Relaxed structures: Rh2CoAl3

Superlattices of Rh2CoAl3 and Rh2CoPt3 were built with (001) interfaces. Each has n planes of Al and then n of Pt, and n was varied. Each stands free: its atoms and lattice relaxed, so the two kinds of layer share one in-plane lattice. The two pure crystals are given unstrained, in the same structure.

Rh2CoAl3 (Cmmm), relaxed in PBEsol (GPAW):
{"group": "Cmmm", "cell": {"a": 4.15, "b": 12.432, "c": 2.946}, "sites": [["Al", "2c", 0, 0.5, 0.5], ["Al", "4j", 0, 0.1603, 0.5], ["Co", "2a", 0, 0, 0], ["Rh", "4i", 0, 0.3335, 0]]}

Rh4Co2Al3Pt3 (Cmmm), 2 + 2 superlattice, spin-polarized, relaxed in PBEsol (GPAW):
{"group": "Cmmm", "cell": {"a": 3.955, "b": 11.851, "c": 13.664}, "sites": [["Al", "4l", 0, 0.5, 0.1147], ["Al", "8n", 0, 0.162, 0.1149], ["Co", "2a", 0, 0, 0], ["Co", "2d", 0, 0, 0.5], ["Co", "4k", 0, 0, 0.2342], ["Pt", "4l", 0, 0.5, 0.3655], ["Pt", "8n", 0, 0.1638, 0.3671], ["Rh", "4i", 0, 0.3355, 0], ["Rh", "4j", 0, 0.3364, 0.5], ["Rh", "8n", 0, 0.3362, 0.2252]]}
